Relaxed surfaces of MgAl2O4 (Fd-3m)

Miller indices refer to the conventional cell with roughly a = 8.1 Å. A slab's termination, or an adsorbate's site, needn't be the most stable one. Unless it was free, the lattice is the bulk crystal's, which may come from another functional.

A (100) slab (24 Al, 12 Mg and 48 O atoms), relaxed in r2SCAN+rVV10:
84
Lattice="8.0642 0 0 0 8.0642 0 0 0 26.4164" pbc="T T F"
Mg 1.718 7.763 7.78
O 1.796 1.936 7.991
O 0.187 3.793 8.017
O 5.812 6.232 8.017
O 3.955 7.841 7.99
O 7.91 0.078 8.182
O 2.097 5.892 8.183
O 6.138 1.795 8.251
Al 8.001 2.019 8.27
Al 1.974 3.911 8.263
O 3.815 4.119 8.25
Al 4.038 5.982 8.27
Al 5.93 8.018 8.263
Mg 7.039 5.019 8.912
Mg 3.206 1.186 9.089
O 6.12 0.081 10.106
O 7.926 1.854 10.11
Al 6.04 2.03 10.146
Al 4.051 4.022 10.145
O 2.102 4.102 10.106
O 3.875 5.907 10.11
O 1.904 7.95 10.116
O 5.962 3.941 10.238
Al 1.975 6.005 10.152
O 0.08 6.123 10.229
Al 8.023 8.019 10.151
O 4.17 2.153 10.329
Mg 0.974 2.994 11.197
Mg 5.019 7.012 11.2
O 1.899 6.17 12.04
O 0.125 7.946 12.04
Al 2.017 0.006 12.146
O 5.949 2.134 12.082
O 4.15 3.93 12.081
Al 4.04 2.03 12.202
Al 6.058 4.036 12.158
Al 8.052 6.03 12.155
O 3.911 0.11 12.269
O 2.124 1.897 12.286
O 7.962 4.135 12.297
O 6.166 5.93 12.288
Mg 7.069 1.002 13.182
Mg 3.002 5.034 13.182
O 2.124 0.107 14.077
O 3.911 1.894 14.095
O 6.166 4.138 14.076
O 7.962 5.934 14.066
Al 2.017 1.998 14.218
Al 8.052 4.038 14.208
Al 6.058 6.032 14.205
Al 4.04 8.038 14.161
O 0.125 2.122 14.324
O 1.899 3.898 14.323
O 4.15 6.138 14.282
O 5.949 7.935 14.281
Mg 5.019 3.056 15.164
Mg 0.974 7.074 15.166
O 4.17 7.916 16.034
O 0.08 3.945 16.134
O 5.962 6.128 16.126
Al 8.023 2.05 16.212
O 1.904 2.118 16.247
Al 1.975 4.063 16.211
Al 4.051 6.046 16.219
Al 6.04 8.038 16.217
O 7.926 0.15 16.253
O 6.12 1.922 16.257
O 3.875 4.161 16.253
O 2.102 5.967 16.257
Mg 3.206 0.818 17.275
Mg 7.039 5.049 17.451
O 6.138 0.209 18.112
Al 5.93 2.05 18.1
Al 4.038 4.086 18.094
O 3.815 5.949 18.113
Al 1.974 6.157 18.1
Al 8.001 8.049 18.093
O 7.91 1.926 18.181
O 2.097 4.176 18.181
O 5.812 3.836 18.346
O 0.187 6.275 18.347
O 1.796 0.068 18.373
O 3.955 2.227 18.374
Mg 1.718 2.305 18.583

A (110) slab (32 Al, 16 Mg and 64 O atoms), relaxed in r2SCAN+rVV10:
112
Lattice="8.0642 0 0 0 11.4046 0 0 0 25.7246" pbc="T T F"
O 3.51 6.261 7.202
O 4.554 10.845 7.202
O 0.198 7.072 7.385
O 7.866 10.035 7.385
Al 1.979 6.953 7.552
Al 6.085 10.154 7.552
Mg 5.086 1.254 8.412
Mg 2.978 4.448 8.412
Mg 4.908 6.996 8.424
Mg 3.156 10.111 8.424
O 6.321 2.829 8.512
O 1.743 2.873 8.512
Al 0 8.553 8.535
O 1.875 0.09 8.633
O 6.189 5.612 8.633
O 1.999 8.429 8.591
O 6.065 8.678 8.591
Al 7.906 5.9 8.824
Al 0.159 11.207 8.824
Al 0 2.851 8.886
O 1.69 5.785 8.906
O 6.375 11.322 8.906
Al 2.095 1.446 9.825
Al 5.969 4.256 9.825
O 0.18 1.379 9.869
O 7.884 4.323 9.869
O 3.955 1.425 10.016
O 4.109 4.278 10.016
O 0.083 7.273 9.984
O 7.981 9.834 9.984
O 3.892 7.139 10.177
Al 1.988 7.177 10.181
Al 6.076 9.93 10.181
O 4.172 9.968 10.177
O 2.138 2.697 11.323
Al 4.032 2.851 11.321
O 5.926 3.006 11.323
O 2.15 0.157 11.383
Mg 7.012 1.406 11.397
Mg 1.052 4.296 11.397
O 5.914 5.545 11.383
Al 4.041 5.717 11.416
Al 4.023 11.39 11.416
O 2.123 5.886 11.541
Mg 7.02 7.12 11.548
O 2.143 8.417 11.549
Al 4.032 8.553 11.485
O 5.922 8.69 11.549
Mg 1.044 9.987 11.548
O 5.941 11.221 11.541
O 3.932 1.445 12.611
O 4.132 4.257 12.611
Al 1.995 1.43 12.74
Al 6.069 4.272 12.74
O 3.945 7.123 12.759
O 4.12 9.984 12.759
O 0.087 1.421 12.966
O 7.977 4.282 12.966
Al 2.037 7.132 12.984
Al 6.027 9.975 12.984
O 0.1 7.148 13.113
O 7.964 9.959 13.113
O 1.909 0.183 14.184
Mg 5.076 1.418 14.177
O 1.89 2.714 14.176
Al 0 2.851 14.239
O 6.175 2.988 14.176
Mg 2.988 4.284 14.177
O 6.155 5.519 14.184
Al 8.055 0.015 14.309
Al 0.009 5.687 14.309
O 1.882 5.859 14.341
Mg 5.084 7.108 14.327
Mg 2.98 9.999 14.327
O 6.182 11.248 14.341
O 1.894 8.399 14.401
Al 0 8.553 14.404
O 6.17 8.708 14.401
O 0.14 1.437 15.547
Al 2.044 1.475 15.544
Al 6.02 4.228 15.544
O 7.924 4.266 15.547
O 3.949 1.571 15.741
O 4.115 4.131 15.741
O 0.077 7.127 15.708
O 7.987 9.98 15.708
Al 1.937 7.148 15.9
O 3.852 7.081 15.855
O 4.212 10.025 15.855
Al 6.127 9.958 15.9
O 2.342 0.083 16.818
O 5.722 5.62 16.818
Al 4.032 8.553 16.838
Al 4.191 0.198 16.9
Al 3.873 5.505 16.9
O 2.033 2.727 17.134
O 6.031 2.975 17.134
O 2.157 5.793 17.092
O 5.907 11.314 17.092
Al 4.032 2.851 17.19
O 5.776 8.532 17.212
O 2.289 8.575 17.212
Mg 7.189 1.294 17.301
Mg 0.876 4.409 17.301
Mg 7.01 6.957 17.313
Mg 1.054 10.15 17.313
Al 2.053 1.251 18.172
Al 6.011 4.451 18.172
O 3.834 1.369 18.339
O 4.23 4.333 18.339
O 0.522 0.559 18.522
O 7.542 5.143 18.522

A (100) slab (40 Al, 20 Mg and 80 O atoms), relaxed in r2SCAN+rVV10 with the first 54 atoms held:
140
Lattice="8.0642 0 0 0 8.0642 0 0 0 34.4806" pbc="T T F"
O 2.125 0.109 14.107
O 3.923 1.907 14.107
O 6.157 4.141 14.107
O 7.956 5.939 14.107
Al 4.032 0 14.216
Al 2.016 2.016 14.216
Al 0 4.032 14.216
Al 6.048 6.048 14.216
O 0.109 2.125 14.325
O 1.907 3.923 14.325
O 4.141 6.157 14.325
O 5.939 7.956 14.325
Mg 5.04 3.024 15.224
Mg 1.008 7.056 15.224
O 1.907 2.125 16.124
O 0.109 3.923 16.124
O 5.939 6.157 16.124
O 4.141 7.956 16.124
Al 6.048 0 16.232
Al 0 2.016 16.232
Al 2.016 4.032 16.232
Al 4.032 6.048 16.232
O 7.956 0.109 16.341
O 6.157 1.907 16.341
O 3.923 4.141 16.341
O 2.125 5.939 16.341
Mg 3.024 1.008 17.24
Mg 7.056 5.04 17.24
O 6.157 0.109 18.14
O 7.956 1.907 18.14
O 2.125 4.141 18.14
O 3.923 5.939 18.14
Al 0 0 18.248
Al 6.048 2.016 18.248
Al 4.032 4.032 18.248
Al 2.016 6.048 18.248
O 4.141 2.125 18.357
O 5.939 3.923 18.357
O 0.109 6.157 18.357
O 1.907 7.956 18.357
Mg 1.008 3.024 19.256
Mg 5.04 7.056 19.256
O 5.939 2.125 20.156
O 4.141 3.923 20.156
O 1.907 6.157 20.156
O 0.109 7.956 20.156
Al 2.016 0 20.264
Al 4.032 2.016 20.264
Al 6.048 4.032 20.264
Al 0 6.048 20.264
O 3.923 0.109 20.373
O 2.125 1.907 20.373
O 7.956 4.141 20.373
O 6.157 5.939 20.373
Mg 1.721 7.769 7.799
O 1.8 1.941 8.012
O 0.191 3.798 8.04
O 5.815 6.239 8.039
O 3.957 7.848 8.012
O 7.914 0.083 8.205
O 2.099 5.898 8.205
O 6.143 1.802 8.272
Al 8.006 2.024 8.292
Al 1.977 3.917 8.286
O 3.818 4.126 8.272
Al 4.041 5.99 8.292
Al 5.933 8.025 8.285
Mg 7.042 5.025 8.934
Mg 3.205 1.188 9.115
O 6.124 0.088 10.128
O 7.93 1.86 10.133
O 2.104 4.107 10.128
O 3.876 5.914 10.133
O 1.906 7.954 10.14
Al 6.044 2.038 10.165
Al 4.055 4.028 10.165
Al 1.976 6.011 10.174
Al 8.027 8.023 10.174
O 4.174 2.158 10.349
O 5.965 3.949 10.26
O 0.08 6.128 10.254
Mg 0.975 3.002 11.219
Mg 5.018 7.023 11.219
O 5.953 2.139 12.098
O 4.155 3.937 12.098
O 1.9 6.175 12.064
O 0.127 7.948 12.064
Al 2.022 0.006 12.178
Al 4.049 2.033 12.222
Al 6.056 4.04 12.186
Al 8.055 6.039 12.184
O 3.916 0.112 12.302
O 2.128 1.9 12.303
O 7.959 4.146 12.318
O 6.162 5.943 12.318
Mg 7.064 1.001 13.197
Mg 3.016 5.048 13.197
Mg 7.064 1.015 21.283
Mg 3.016 5.033 21.283
O 2.128 0.117 22.178
O 3.916 1.904 22.178
O 6.162 4.137 22.163
O 7.959 5.934 22.163
Al 2.022 2.01 22.303
Al 8.055 4.042 22.296
Al 6.056 6.041 22.295
Al 4.049 8.048 22.258
O 0.127 2.133 22.417
O 1.9 3.906 22.417
O 4.155 6.144 22.383
O 5.953 7.942 22.382
Mg 5.018 3.058 23.261
Mg 0.975 7.078 23.262
O 4.174 7.922 24.132
O 0.08 3.952 24.226
O 5.965 6.131 24.22
O 7.93 0.156 24.348
O 1.906 2.126 24.341
Al 8.027 2.057 24.306
Al 1.976 4.07 24.306
O 3.876 4.166 24.348
Al 4.055 6.052 24.315
Al 6.044 8.042 24.315
O 6.124 1.928 24.353
O 2.104 5.973 24.352
Mg 3.205 0.828 25.365
Mg 7.042 5.055 25.547
O 6.143 0.214 26.208
Al 5.933 2.056 26.195
Al 4.041 4.091 26.189
O 3.818 5.954 26.208
Al 1.977 6.164 26.195
Al 8.006 8.056 26.189
O 7.914 1.933 26.276
O 2.099 4.182 26.276
O 5.815 3.842 26.441
O 0.191 6.282 26.441
O 1.8 0.075 26.468
O 3.957 2.233 26.468
Mg 1.721 2.311 26.682
